Relaxed structures from a DFT study of Al substituting for Ru at the coincidence interface of RuAl(110) with N-terminated TiN(111)

They can include metastable forms and reference structures, such as a clean host or a free molecule. Learned potentials proposed many of the starting structures, and made any amorphous part.

A periodic cell (Al79N84Ru77Ti63), relaxed in r2SCAN with the first 68 atoms held:
303
Lattice="-2.9827 8.4365 0 -17.8964 -4.2182 0 0.0428 -0.6317 20.9972" pbc="T T T"
Ti -6.276 -0.769 17.341
Ti -1.321 0.802 17.264
Ti -15.205 1.019 17.34
Ti -4.257 1.421 17.283
Ti -18.213 1.636 17.342
Ti -11.225 5.445 17.327
Ti -3.301 6.458 17.33
Ti -16.229 -4.036 17.393
Ti -11.24 -2.417 17.398
Ti -17.233 -1.185 17.447
Ti -9.238 -0.168 17.371
Ti -12.188 0.432 17.402
Ti -7.21 2.055 17.411
Ti -16.2 3.789 17.416
Ti -5.223 4.242 17.444
Ti -8.235 4.855 17.353
Ti -6.272 7.06 17.384
Ti -14.247 -1.791 17.511
Ti -10.185 2.658 17.452
Ti -13.209 3.204 17.458
Ti -2.273 3.633 17.485
N -17.883 -4.485 18.329
N -19.894 1.172 18.316
N -3.921 3.05 18.325
N -17.866 3.3 18.32
N -6.909 3.782 18.322
N -18.877 -1.853 18.401
N -2.942 0.342 18.428
N -14.887 2.618 18.404
N -9.933 4.431 18.433
N -4.916 5.973 18.383
N -15.898 -2.361 18.492
N -10.828 -0.698 18.526
N -16.986 0.495 18.493
N -5.899 0.877 18.505
N -8.864 1.602 18.53
N -11.845 2.06 18.506
N -12.892 4.904 18.521
N -12.853 -2.908 18.565
N -7.933 -1.406 18.616
N -13.88 -0.031 18.613
N -7.905 6.545 18.618
Ru -12.301 -0.96 19.931
Ru -15.267 -0.964 19.99
Ru -9.402 -0.799 20.03
Ru -6.415 -0.804 19.986
Al -1.974 1.276 20.005
Ru -18.279 -0.886 20.083
Ru -3.489 -0.833 20.1
Al -13.861 1.266 20.127
Ru -9.4 3.31 20.069
Ru -12.399 3.364 20.076
Al -10.833 5.459 20.068
Al -16.813 -3.007 20.161
Al -10.811 -3.02 20.215
Al -19.839 1.221 20.199
Al -16.813 1.253 20.227
Al -10.934 1.277 20.153
Al -7.927 1.266 20.227
Al -4.974 1.277 20.187
Ru -18.278 3.332 20.22
Ru -3.528 3.348 20.229
Ru -15.349 3.351 20.187
Ru -6.46 3.392 20.171
Al -7.901 5.463 20.235
Al -4.966 5.511 20.235
Ru -3.383 7.598 20.181
Al -13.825 -3.034 20.267
Ru -18.415 -2.369 1.166
Ru -15.419 -2.368 1.215
Ru -12.387 -2.341 1.227
Al -16.88 -0.264 1.244
Al -13.914 -0.267 1.245
Ru -15.368 1.824 1.178
Ru -12.416 1.822 1.156
Ru -9.447 1.818 1.208
Ru -18.377 1.851 1.205
Ru -6.458 1.85 1.217
Ru -3.459 1.882 1.181
Al -13.865 3.963 1.238
Al -10.921 3.953 1.201
Ru -12.384 6.104 1.18
Ru -9.461 6.083 1.153
Ru -6.478 6.083 1.245
Ru -3.482 6.071 1.213
Al -10.933 -0.254 1.268
Al -7.914 -0.251 1.279
Al -2.03 -0.251 1.26
Al -4.968 -0.243 1.272
Al -19.905 3.958 1.307
Al -16.88 3.963 1.301
Al -7.969 3.958 1.26
Al -4.991 3.973 1.348
Al -1.939 3.972 1.265
Al -16.924 -2.379 3.326
Al -13.915 -2.373 3.329
Al -10.901 -2.381 3.333
Ru -15.414 -0.27 3.337
Ru -12.425 -0.261 3.341
Al -19.876 1.849 3.34
Al -16.895 1.84 3.322
Al -13.902 1.84 3.327
Al -10.94 1.835 3.335
Al -7.938 1.831 3.339
Al -4.949 1.849 3.341
Al -1.996 1.846 3.327
Ru -15.408 3.946 3.31
Ru -12.408 3.942 3.306
Ru -9.427 3.945 3.295
Al -10.92 6.054 3.325
Al -7.966 6.062 3.328
Al -4.97 6.058 3.347
Ru -18.388 -0.27 3.352
Ru -9.429 -0.278 3.356
Ru -6.446 -0.265 3.353
Ru -3.48 -0.26 3.359
Ru -6.47 3.945 3.378
Ru -18.39 3.956 3.366
Ru -3.461 3.951 3.372
Ru -3.497 8.174 3.358
Al -10.863 3.929 5.349
Ru -18.419 -2.388 5.448
Ru -15.414 -2.395 5.431
Ru -12.42 -2.39 5.412
Al -10.933 -0.28 5.44
Ru -15.419 1.825 5.438
Ru -9.419 1.825 5.421
Al -13.979 3.94 5.351
Ru -9.434 6.047 5.439
Ru -6.465 6.046 5.448
Al -16.914 -0.286 5.476
Al -13.925 -0.275 5.451
Al -7.921 -0.287 5.464
Al -4.969 -0.276 5.48
Al -2.013 -0.281 5.47
Ru -18.389 1.833 5.461
Ru -6.439 1.836 5.471
Ru -3.482 1.838 5.483
Ru -12.437 1.897 5.5
Al -19.89 3.941 5.457
Al -16.868 3.938 5.467
Al -7.967 3.936 5.466
Al -4.955 3.944 5.476
Al -1.991 3.945 5.487
Ru -12.406 5.985 5.469
Ru -3.478 6.05 5.454
Al -16.947 -2.417 7.486
Al -13.878 -2.406 7.477
Al -10.997 -2.311 7.467
Al -14.058 1.709 7.533
Al -10.825 1.701 7.452
Al -19.874 1.831 7.549
Al -7.921 1.817 7.515
Al -7.988 6.03 7.527
Al -4.968 6.035 7.538
Al -10.824 6.102 7.511
Ru -9.408 -0.352 7.553
Ru -18.431 -0.262 7.633
Ru -15.446 -0.333 7.605
Ru -12.442 -0.267 7.571
Ru -3.505 -0.316 7.625
Ru -0.526 -0.319 7.572
Al -16.908 1.826 7.551
Al -4.964 1.838 7.595
Al -2.023 1.82 7.566
Ru -18.369 3.93 7.574
Ru -15.273 3.921 7.627
Al -12.451 3.882 7.638
Ru -9.529 3.92 7.594
Ru -6.454 3.961 7.592
Ru -3.479 3.961 7.649
Ru -6.421 -0.277 7.659
Ru -12.458 5.779 9.447
Ru -12.342 1.905 9.452
Al -19.911 3.968 9.522
Ru -18.389 -2.44 9.63
Ru -15.458 -2.396 9.568
Ru -12.484 -2.442 9.613
Al -10.906 -0.368 9.563
Al -7.979 -0.384 9.575
Al -16.947 -0.336 9.586
Al -13.893 -0.264 9.607
Al -2.063 -0.267 9.592
Ru -9.366 1.737 9.617
Al -16.926 3.941 9.605
Al -7.94 3.879 9.553
Al -4.923 3.875 9.642
Al -5.014 -0.3 9.739
Ru -15.504 1.807 9.736
Ru -6.452 1.842 9.725
Ru -3.447 1.801 9.73
Al -1.98 3.883 9.697
Ru -18.484 1.909 9.812
Al -10.813 3.827 9.767
Ru -6.453 5.941 9.772
Ru -9.454 5.964 9.826
Ru -3.551 6.107 9.853
Al -13.973 3.852 9.95
N -0.009 -0.291 11.22
N -1.976 5.242 11.184
N -7.907 6.628 11.176
N -7.866 -1.31 11.271
N -2.946 0.296 11.284
N -16.738 0.506 11.28
N -3.995 3.142 11.292
N -17.841 3.344 11.296
N -6.972 3.626 11.255
N -5.013 5.927 11.27
N -18.853 -1.606 11.379
N -10.915 -0.739 11.425
N -5.899 0.788 11.376
N -11.922 2.209 11.424
N -14.867 2.839 11.412
N -9.934 4.363 11.361
N -12.897 4.884 11.372
N -12.856 -2.957 11.477
N -15.87 -2.294 11.466
N -13.843 -0.172 11.487
N -8.933 1.45 11.492
Ti -9.551 -1.84 12.327
Ti -10.618 0.997 12.348
Ti -13.545 1.583 12.295
Ti -2.633 2.004 12.34
Ti -5.652 2.565 12.348
Ti -19.491 2.793 12.29
Ti -14.528 -3.403 12.387
Ti -17.539 -2.791 12.381
Ti -7.597 0.373 12.439
Ti -16.508 2.178 12.366
Ti -8.622 3.168 12.389
Ti -3.646 4.784 12.394
Ti -6.598 5.386 12.438
Ti -4.601 7.632 12.408
Ti -12.536 -1.239 12.465
Ti -15.525 -0.64 12.468
Ti -4.614 -0.226 12.473
Ti -18.541 -0.02 12.454
Ti -9.568 6.004 12.477
Ti -11.587 3.804 12.558
Ti -14.527 4.424 12.583
N -1.309 0.857 13.639
N -18.191 1.671 13.627
N -2.294 3.667 13.646
N -5.273 4.239 13.638
N -3.284 6.463 13.607
N -6.272 7.044 13.649
N -16.221 -4.004 13.661
N -14.206 -1.801 13.741
N -17.196 -1.164 13.688
N -6.265 -0.776 13.704
N -9.244 -0.179 13.713
N -12.22 0.445 13.729
N -15.196 1.055 13.697
N -4.279 1.452 13.661
N -7.254 2.037 13.687
N -10.236 2.636 13.72
N -13.211 3.23 13.749
N -16.205 3.845 13.738
N -8.243 4.847 13.664
N -11.232 5.485 13.701
N -11.214 -2.366 13.75
Ti -17.866 -4.536 14.817
Ti -2.963 0.27 14.844
Ti -15.881 -2.3 14.93
Ti -18.872 -1.703 14.865
Ti -7.909 -1.314 14.909
Ti -10.857 -0.719 14.923
Ti -13.875 -0.124 14.937
Ti -16.871 0.501 14.899
Ti -5.939 0.891 14.899
Ti -19.861 1.13 14.856
Ti -8.912 1.516 14.93
Ti -11.904 2.104 14.94
Ti -14.854 2.7 14.933
Ti -3.937 3.119 14.857
Ti -17.855 3.303 14.86
Ti -6.922 3.719 14.876
Ti -9.884 4.333 14.92
Ti -4.973 5.934 14.868
Ti -7.927 6.538 14.902
Ti -12.902 -2.897 14.987
Ti -12.876 4.959 14.961
N -1.638 -0.848 16.048
N -14.536 -3.429 16.129
N -17.536 -2.845 16.061
N -4.613 -0.252 16.106
N -18.536 -0.054 16.099
N -7.591 0.378 16.147
N -2.628 1.985 16.053
N -16.543 2.168 16.106
N -5.599 2.587 16.085
N -19.528 2.798 16.052
N -8.578 3.19 16.122
N -11.556 3.77 16.142
N -3.617 4.782 16.058
N -6.588 5.401 16.085
N -9.564 6.008 16.113
N -9.566 -1.821 16.158
N -12.555 -1.245 16.189
N -15.547 -0.672 16.166
N -10.561 0.98 16.158
N -13.546 1.548 16.152
N -14.53 4.367 16.159

A periodic cell (Al78N84Ru78Ti63), relaxed in r2SCAN with the first 68 atoms held:
303
Lattice="-2.9827 8.4365 0 -17.8964 -4.2182 0 0.0428 -0.6317 20.9972" pbc="T T T"
Ti -6.276 -0.769 17.341
Ti -1.321 0.802 17.264
Ti -15.205 1.019 17.34
Ti -4.257 1.421 17.283
Ti -18.213 1.636 17.342
Ti -11.225 5.445 17.327
Ti -3.301 6.458 17.33
Ti -16.229 -4.036 17.393
Ti -11.24 -2.417 17.398
Ti -17.233 -1.185 17.447
Ti -9.238 -0.168 17.371
Ti -12.188 0.432 17.402
Ti -7.21 2.055 17.411
Ti -16.2 3.789 17.416
Ti -5.223 4.242 17.444
Ti -8.235 4.855 17.353
Ti -6.272 7.06 17.384
Ti -14.247 -1.791 17.511
Ti -10.185 2.658 17.452
Ti -13.209 3.204 17.458
Ti -2.273 3.633 17.485
N -17.883 -4.485 18.329
N -19.894 1.172 18.316
N -3.921 3.05 18.325
N -17.866 3.3 18.32
N -6.909 3.782 18.322
N -18.877 -1.853 18.401
N -2.942 0.342 18.428
N -14.887 2.618 18.404
N -9.933 4.431 18.433
N -4.916 5.973 18.383
N -15.898 -2.361 18.492
N -10.828 -0.698 18.526
N -16.986 0.495 18.493
N -5.899 0.877 18.505
N -8.864 1.602 18.53
N -11.845 2.06 18.506
N -12.892 4.904 18.521
N -12.853 -2.908 18.565
N -7.933 -1.406 18.616
N -13.88 -0.031 18.613
N -7.905 6.545 18.618
Ru -12.301 -0.96 19.931
Ru -15.267 -0.964 19.99
Ru -9.402 -0.799 20.03
Ru -6.415 -0.804 19.986
Al -1.974 1.276 20.005
Ru -18.279 -0.886 20.083
Ru -3.489 -0.833 20.1
Al -13.861 1.266 20.127
Ru -9.4 3.31 20.069
Ru -12.399 3.364 20.076
Al -10.833 5.459 20.068
Al -16.813 -3.007 20.161
Al -10.811 -3.02 20.215
Al -19.839 1.221 20.199
Al -16.813 1.253 20.227
Al -10.934 1.277 20.153
Al -7.927 1.266 20.227
Al -4.974 1.277 20.187
Ru -18.278 3.332 20.22
Ru -3.528 3.348 20.229
Ru -15.349 3.351 20.187
Ru -6.46 3.392 20.171
Al -7.901 5.463 20.235
Al -4.966 5.511 20.235
Ru -3.383 7.598 20.181
Al -13.825 -3.034 20.267
Ru -18.412 -2.356 1.167
Ru -15.412 -2.358 1.218
Ru -12.383 -2.334 1.228
Al -16.875 -0.253 1.246
Al -13.91 -0.258 1.245
Ru -15.365 1.835 1.181
Ru -12.413 1.835 1.157
Ru -9.448 1.835 1.208
Ru -18.372 1.866 1.206
Ru -6.459 1.866 1.219
Ru -3.457 1.895 1.181
Al -13.865 3.973 1.245
Al -10.919 3.967 1.206
Ru -12.385 6.113 1.185
Ru -9.461 6.098 1.154
Ru -6.479 6.095 1.246
Ru -3.479 6.083 1.212
Al -10.93 -0.243 1.263
Al -7.913 -0.238 1.277
Al -4.966 -0.229 1.271
Al -2.027 -0.238 1.259
Al -19.901 3.971 1.307
Al -16.863 3.973 1.318
Al -7.978 3.973 1.275
Al -4.989 3.987 1.346
Al -1.934 3.985 1.266
Al -16.916 -2.355 3.326
Al -13.899 -2.356 3.341
Al -10.898 -2.356 3.336
Ru -15.403 -0.248 3.339
Ru -12.414 -0.247 3.343
Al -19.872 1.873 3.341
Al -16.883 1.868 3.327
Al -13.901 1.86 3.319
Al -10.934 1.859 3.327
Al -7.936 1.865 3.341
Al -4.946 1.873 3.339
Al -1.99 1.87 3.329
Ru -12.404 3.967 3.319
Ru -9.449 3.971 3.33
Al -10.917 6.082 3.326
Al -7.969 6.082 3.331
Al -4.963 6.084 3.345
Ru -18.379 -0.243 3.352
Ru -9.426 -0.246 3.357
Ru -6.446 -0.24 3.352
Ru -3.478 -0.236 3.356
Ru -18.381 3.98 3.369
Ru -15.376 3.972 3.352
Ru -6.467 3.972 3.376
Ru -3.457 3.975 3.369
Ru -3.49 8.2 3.356
Ru -15.4 -2.356 5.431
Ru -12.395 -2.357 5.443
Ru -9.425 -2.358 5.443
Ru -18.405 -2.348 5.448
Ru -15.402 1.867 5.447
Ru -12.428 1.867 5.43
Ru -9.418 1.87 5.424
Ru -9.439 6.083 5.447
Ru -6.459 6.088 5.441
Al -16.898 -0.244 5.472
Al -13.909 -0.249 5.458
Al -10.922 -0.241 5.454
Al -7.916 -0.24 5.468
Al -4.968 -0.24 5.473
Al -2.003 -0.239 5.464
Ru -18.379 1.871 5.46
Ru -6.435 1.872 5.469
Ru -3.48 1.875 5.48
Al -19.882 3.98 5.459
Al -16.865 3.979 5.473
Al -13.895 3.972 5.471
Al -10.938 3.969 5.46
Al -7.949 3.978 5.459
Al -4.95 3.983 5.473
Al -1.983 3.982 5.48
Ru -3.47 6.089 5.456
Al -10.876 -2.356 7.541
Al -16.917 -2.35 7.482
Al -13.879 -2.347 7.494
Al -13.951 1.857 7.533
Al -10.896 1.855 7.454
Al -7.906 1.869 7.524
Al -10.919 6.071 7.528
Al -7.972 6.08 7.522
Al -4.954 6.085 7.536
Ru -9.406 -0.253 7.552
Ru -6.424 -0.256 7.644
Ru -3.5 -0.272 7.614
Ru -0.519 -0.261 7.571
Ru -18.416 -0.212 7.618
Ru -15.409 -0.242 7.592
Ru -12.406 -0.24 7.587
Al -19.871 1.882 7.554
Al -16.906 1.877 7.553
Al -4.964 1.875 7.593
Al -2.019 1.868 7.554
Ru -12.429 3.947 7.619
Ru -18.369 3.982 7.581
Ru -15.37 3.98 7.633
Ru -9.426 3.976 7.581
Ru -6.437 4.007 7.592
Ru -3.472 4.007 7.642
Al -19.911 4.025 9.53
Ru -18.389 -2.362 9.609
Ru -12.457 -2.385 9.619
Ru -15.46 -2.34 9.578
Al -16.925 -0.262 9.569
Al -10.875 -0.298 9.56
Al -7.941 -0.253 9.562
Al -13.9 -0.229 9.597
Al -2.048 -0.207 9.58
Ru -9.38 1.818 9.625
Ru -12.316 1.861 9.568
Al -10.87 3.931 9.61
Al -7.914 3.942 9.57
Al -4.907 3.932 9.644
Al -16.924 4.001 9.638
Ru -9.372 -2.394 9.697
Al -5.01 -0.25 9.727
Ru -3.442 1.844 9.721
Ru -15.461 1.877 9.713
Ru -6.439 1.899 9.725
Al -1.98 3.942 9.67
Ru -18.471 1.955 9.804
Al -13.87 3.935 9.791
Ru -9.429 6.012 9.809
Ru -6.44 6.009 9.766
Ru -3.543 6.169 9.865
N -7.937 -1.337 11.178
N -0.006 -0.32 11.232
N -1.962 5.24 11.182
N -7.911 6.613 11.181
N -2.95 0.303 11.274
N -16.754 0.494 11.304
N -3.997 3.147 11.291
N -17.84 3.349 11.305
N -6.979 3.604 11.267
N -9.943 4.33 11.29
N -5.014 5.904 11.269
N -18.851 -1.627 11.391
N -10.928 -0.768 11.411
N -5.911 0.776 11.363
N -14.862 2.842 11.396
N -12.9 4.865 11.368
N -12.873 -2.965 11.469
N -15.874 -2.313 11.477
N -13.846 -0.184 11.48
N -8.933 1.424 11.475
N -11.922 2.157 11.472
Ti -10.619 0.965 12.349
Ti -13.57 1.574 12.31
Ti -2.632 2.003 12.338
Ti -5.656 2.548 12.344
Ti -19.491 2.78 12.288
Ti -14.527 -3.412 12.404
Ti -17.538 -2.8 12.383
Ti -9.57 -1.853 12.413
Ti -7.608 0.351 12.443
Ti -16.507 2.174 12.351
Ti -8.632 3.152 12.384
Ti -3.652 4.774 12.395
Ti -6.603 5.373 12.426
Ti -4.602 7.625 12.397
Ti -12.54 -1.251 12.467
Ti -15.526 -0.647 12.454
Ti -4.618 -0.237 12.468
Ti -18.533 -0.03 12.456
Ti -11.586 3.786 12.513
Ti -14.521 4.405 12.532
Ti -9.565 5.976 12.456
N -1.314 0.845 13.639
N -18.193 1.664 13.63
N -2.295 3.66 13.647
N -5.278 4.231 13.637
N -3.288 6.456 13.607
N -6.276 7.036 13.641
N -16.223 -4.014 13.67
N -11.217 -2.378 13.749
N -14.21 -1.805 13.745
N -17.198 -1.175 13.692
N -6.277 -0.794 13.685
N -9.249 -0.189 13.716
N -12.222 0.428 13.739
N -15.201 1.047 13.697
N -4.286 1.443 13.656
N -7.261 2.022 13.68
N -10.237 2.627 13.715
N -13.211 3.227 13.743
N -16.203 3.838 13.736
N -8.251 4.835 13.651
N -11.227 5.465 13.693
Ti -17.866 -4.543 14.818
Ti -2.969 0.264 14.841
Ti -15.882 -2.304 14.933
Ti -18.879 -1.71 14.868
Ti -7.904 -1.324 14.908
Ti -10.861 -0.722 14.929
Ti -13.874 -0.131 14.937
Ti -16.87 0.495 14.898
Ti -5.947 0.879 14.888
Ti -19.865 1.12 14.859
Ti -8.914 1.497 14.927
Ti -11.901 2.095 14.938
Ti -14.86 2.699 14.929
Ti -3.942 3.111 14.857
Ti -17.857 3.294 14.864
Ti -6.929 3.71 14.869
Ti -9.895 4.328 14.908
Ti -4.981 5.93 14.867
Ti -7.938 6.531 14.888
Ti -12.891 -2.904 14.979
Ti -12.874 4.944 14.955
N -1.643 -0.852 16.047
N -14.533 -3.433 16.128
N -17.536 -2.849 16.061
N -4.616 -0.258 16.103
N -18.538 -0.058 16.099
N -7.591 0.371 16.145
N -13.547 1.547 16.149
N -2.631 1.98 16.053
N -16.541 2.165 16.105
N -5.605 2.58 16.08
N -19.53 2.794 16.052
N -8.582 3.184 16.116
N -11.557 3.764 16.14
N -3.621 4.779 16.057
N -6.594 5.396 16.08
N -9.565 6.001 16.111
N -9.567 -1.829 16.155
N -12.555 -1.249 16.189
N -15.546 -0.675 16.167
N -10.564 0.976 16.16
N -14.528 4.362 16.157

A slab (Al79N84Ru77Ti63), relaxed in r2SCAN with the first 68 atoms held:
303
Lattice="-2.9827 8.4365 0 -17.8964 -4.2182 0 0 0 32.23" pbc="T T F"
Ti -1.321 0.802 12.336
Ti -6.276 -0.769 12.412
Ti -9.238 -0.168 12.442
Ti -15.205 1.019 12.412
Ti -4.257 1.421 12.355
Ti -18.213 1.636 12.414
Ti -8.235 4.855 12.425
Ti -11.225 5.445 12.398
Ti -3.301 6.458 12.401
Ti -11.24 -2.417 12.469
Ti -17.233 -1.185 12.519
Ti -12.188 0.432 12.473
Ti -7.21 2.055 12.483
Ti -10.185 2.658 12.524
Ti -13.209 3.204 12.53
Ti -16.2 3.789 12.487
Ti -5.223 4.242 12.515
Ti -19.212 4.401 12.464
Ti -6.272 7.06 12.455
Ti -14.247 -1.791 12.582
Ti -2.273 3.633 12.556
N -3.921 3.05 13.396
N -17.866 3.3 13.392
N -6.909 3.782 13.394
N -1.998 5.39 13.387
N -2.969 8.17 13.4
N -2.942 0.342 13.499
N -0.981 2.365 13.473
N -14.887 2.618 13.476
N -9.933 4.431 13.505
N -4.916 5.973 13.455
N -12.853 -2.908 13.636
N -15.898 -2.361 13.563
N -10.828 -0.698 13.597
N -16.986 0.495 13.564
N -5.899 0.877 13.577
N -8.864 1.602 13.601
N -11.845 2.06 13.577
N -12.892 4.904 13.593
N -7.933 -1.406 13.687
N -13.88 -0.031 13.684
N -7.905 6.545 13.69
Ru -12.301 -0.96 15.003
Ru -15.267 -0.964 15.062
Ru -9.402 -0.799 15.101
Ru -6.415 -0.804 15.058
Al -1.974 1.276 15.077
Ru -9.4 3.31 15.141
Ru -12.399 3.364 15.148
Al -10.833 5.459 15.139
Al -16.813 -3.007 15.232
Ru -18.279 -0.886 15.155
Al -13.861 1.266 15.199
Al -10.934 1.277 15.225
Ru -6.46 3.392 15.242
Ru -6.472 7.604 15.171
Al -13.825 -3.034 15.338
Al -16.813 1.253 15.299
Al -7.927 1.266 15.298
Al -4.974 1.277 15.258
Ru -18.278 3.332 15.291
Ru -3.528 3.348 15.3
Ru -15.349 3.351 15.258
Al -13.794 5.417 15.286
Al -1.943 5.439 15.27
Al -7.901 5.463 15.307
Al -4.966 5.511 15.307
Ru -3.383 7.598 15.253
Al -6.273 7.062 5.582
N -2.975 0.211 6.428
N -5.037 6.002 6.417
N -7.815 6.558 6.425
N -15.862 -2.295 6.536
N -7.912 -1.306 6.523
N -16.871 0.508 6.535
N -5.94 0.899 6.55
N -8.928 1.506 6.541
N -0.973 2.511 6.494
N -3.949 3.122 6.48
N -17.851 3.328 6.529
N -9.906 4.332 6.52
N -12.895 4.925 6.55
N -1.974 5.336 6.491
N -2.95 8.148 6.543
N -12.887 -2.904 6.555
N -10.903 -0.701 6.554
N -13.879 -0.091 6.555
N -11.896 2.117 6.558
N -14.873 2.719 6.554
N -6.938 3.725 6.562
Ti -2.612 2.003 7.228
Ti -3.614 4.826 7.227
Ti -9.573 6.023 7.238
Ti -14.532 -3.409 7.315
Ti -17.499 -2.779 7.29
Ti -9.582 -1.817 7.305
Ti -12.556 -1.206 7.322
Ti -15.53 -0.592 7.305
Ti -18.528 0.003 7.272
Ti -7.63 0.395 7.322
Ti -10.586 0.994 7.328
Ti -13.549 1.606 7.321
Ti -16.526 2.208 7.296
Ti -5.598 2.61 7.297
Ti -19.482 2.809 7.281
Ti -8.621 3.191 7.318
Ti -11.575 3.816 7.312
Ti -14.551 4.416 7.322
Ti -4.719 -0.134 7.466
Ti -6.629 5.288 7.515
Ti -4.472 7.661 7.454
N -2.298 3.638 8.744
N -11.226 -2.388 8.844
N -14.207 -1.791 8.844
N -17.205 -1.188 8.806
N -6.251 -0.784 8.774
N -9.24 -0.171 8.821
N -12.223 0.42 8.847
N -1.322 0.831 8.763
N -15.205 1.017 8.838
N -4.285 1.431 8.763
N -18.201 1.628 8.797
N -7.267 2.027 8.833
N -10.228 2.637 8.832
N -13.207 3.235 8.845
N -16.193 3.841 8.832
N -5.28 4.25 8.757
N -19.182 4.445 8.809
N -8.253 4.854 8.784
N -11.226 5.445 8.809
N -3.308 6.448 8.755
N -6.279 7.045 8.85
Ti -2.97 0.272 9.934
Ti -16.843 0.484 9.945
Ti -0.982 2.508 9.912
Ti -3.971 3.104 9.927
Ti -17.833 3.296 9.941
Ti -9.898 4.33 9.947
Ti -1.967 5.312 9.915
Ti -2.896 8.13 9.922
Ti -12.871 -2.907 10
Ti -15.848 -2.308 9.983
Ti -7.918 -1.311 9.964
Ti -10.865 -0.718 9.988
Ti -13.839 -0.127 9.983
Ti -5.978 0.902 9.979
Ti -8.914 1.506 9.999
Ti -11.895 2.106 9.996
Ti -14.869 2.701 9.971
Ti -6.932 3.688 9.999
Ti -12.881 4.933 9.967
Ti -4.975 5.928 9.98
Ti -7.947 6.531 9.988
N -17.521 -2.85 11.133
N -2.616 1.978 11.122
N -19.524 2.782 11.122
N -3.612 4.772 11.13
N -4.623 7.589 11.123
N -9.573 -1.84 11.203
N -12.556 -1.253 11.245
N -15.541 -0.673 11.227
N -4.619 -0.252 11.175
N -18.528 -0.062 11.161
N -7.593 0.367 11.217
N -10.567 0.976 11.222
N -13.546 1.545 11.206
N -16.536 2.157 11.168
N -5.601 2.581 11.171
N -8.595 3.19 11.195
N -11.566 3.768 11.199
N -14.527 4.358 11.214
N -17.507 4.993 11.193
N -6.593 5.394 11.168
N -9.576 5.998 11.172
Ru -15.32 1.199 17.249
Ru -12.369 1.202 17.227
Ru -0.472 1.225 17.233
Ru -3.415 1.257 17.249
Ru -9.416 5.467 17.23
Ru -15.368 -2.993 17.286
Al -16.831 -0.89 17.309
Al -13.863 -0.893 17.307
Al -10.89 -0.877 17.327
Al -7.869 -0.871 17.349
Al -4.925 -0.865 17.346
Ru -18.329 1.227 17.276
Ru -9.406 1.202 17.278
Ru -6.418 1.23 17.291
Al -13.822 3.34 17.312
Al -10.873 3.336 17.274
Al -7.936 3.338 17.344
Al -1.896 3.347 17.337
Ru -3.438 5.443 17.287
Ru -15.323 5.469 17.297
Ru -12.34 5.483 17.253
Ru -6.436 5.458 17.317
Al -4.968 7.56 17.329
Al -19.86 3.334 17.375
Al -16.82 3.338 17.383
Al -4.946 3.349 17.42
Al -16.868 -2.991 19.39
Al -13.86 -2.991 19.408
Ru -18.33 -0.878 19.414
Ru -15.355 -0.882 19.401
Ru -12.372 -0.877 19.41
Ru -9.392 -0.877 19.424
Ru -6.404 -0.869 19.434
Al -16.833 1.234 19.39
Al -13.853 1.231 19.391
Al -10.89 1.23 19.398
Al -7.906 1.231 19.419
Al -4.909 1.239 19.41
Al -1.938 1.235 19.391
Ru -18.341 3.345 19.432
Ru -15.335 3.341 19.413
Ru -12.358 3.339 19.384
Ru -9.404 3.34 19.407
Ru -6.433 3.339 19.449
Ru -3.417 3.337 19.447
Al -13.842 5.448 19.407
Al -4.931 5.444 19.426
Al -10.875 5.455 19.398
Al -7.918 5.454 19.415
Al -1.935 5.452 19.405
Ru -6.411 7.565 19.431
Ru -3.447 7.561 19.43
Ru -15.356 -2.988 21.52
Al -16.842 -0.881 21.518
Al -13.866 -0.88 21.514
Al -10.884 -0.876 21.521
Al -7.903 -0.872 21.529
Al -4.911 -0.876 21.547
Ru -18.327 1.232 21.517
Ru -15.352 1.23 21.518
Ru -12.376 1.229 21.52
Ru -9.396 1.232 21.525
Ru -6.408 1.231 21.535
Ru -3.424 1.239 21.531
Ru -0.446 1.232 21.521
Al -19.831 3.34 21.521
Al -16.836 3.341 21.512
Al -13.853 3.339 21.507
Al -10.891 3.34 21.514
Al -7.908 3.345 21.542
Al -4.928 3.346 21.542
Al -1.923 3.342 21.529
Ru -15.349 5.451 21.524
Ru -12.374 5.452 21.523
Ru -9.398 5.452 21.527
Ru -3.424 5.45 21.525
Al -4.929 7.556 21.546
Ru -6.416 5.451 21.567
Al -16.844 -2.989 23.621
Al -13.859 -2.985 23.624
Ru -18.326 -0.877 23.619
Ru -15.352 -0.881 23.611
Ru -12.377 -0.876 23.613
Ru -9.402 -0.875 23.622
Ru -6.416 -0.878 23.621
Al -19.816 1.231 23.612
Al -16.841 1.232 23.629
Al -13.868 1.23 23.627
Al -10.889 1.235 23.625
Al -7.916 1.231 23.636
Al -4.918 1.234 23.645
Al -1.919 1.236 23.637
Ru -18.327 3.343 23.61
Ru -15.351 3.341 23.608
Ru -12.383 3.34 23.611
Ru -9.406 3.347 23.614
Ru -3.419 3.346 23.617
Al -4.898 5.449 23.632
Al -13.865 5.451 23.635
Al -10.895 5.453 23.622
Al -7.925 5.454 23.636
Ru -3.416 7.554 23.614
Ru -6.415 3.354 23.689
Ru -6.407 7.552 23.691
Ru -18.304 -2.971 25.733
Ru -15.348 -2.979 25.716
Al -16.832 -0.861 25.703
Al -13.866 -0.875 25.702
Al -10.897 -0.889 25.706
Al -7.914 -0.842 25.706
Al -4.996 -0.824 25.7
Ru -18.34 1.231 25.721
Ru -15.355 1.241 25.725
Ru -12.383 1.226 25.722
Ru -9.426 1.22 25.735
Ru -3.405 1.19 25.731
Ru -6.43 1.278 25.731
Al -16.846 3.341 25.697
Al -13.864 3.346 25.7
Al -10.907 3.325 25.698
Al -7.985 3.31 25.695
Al -4.84 3.292 25.695
Al -1.919 3.311 25.702
Al -19.807 3.359 25.694
Ru -15.358 5.448 25.726
Ru -3.376 5.447 25.701
Ru -12.37 5.458 25.729
Ru -9.441 5.456 25.708
Al -4.832 7.594 25.696
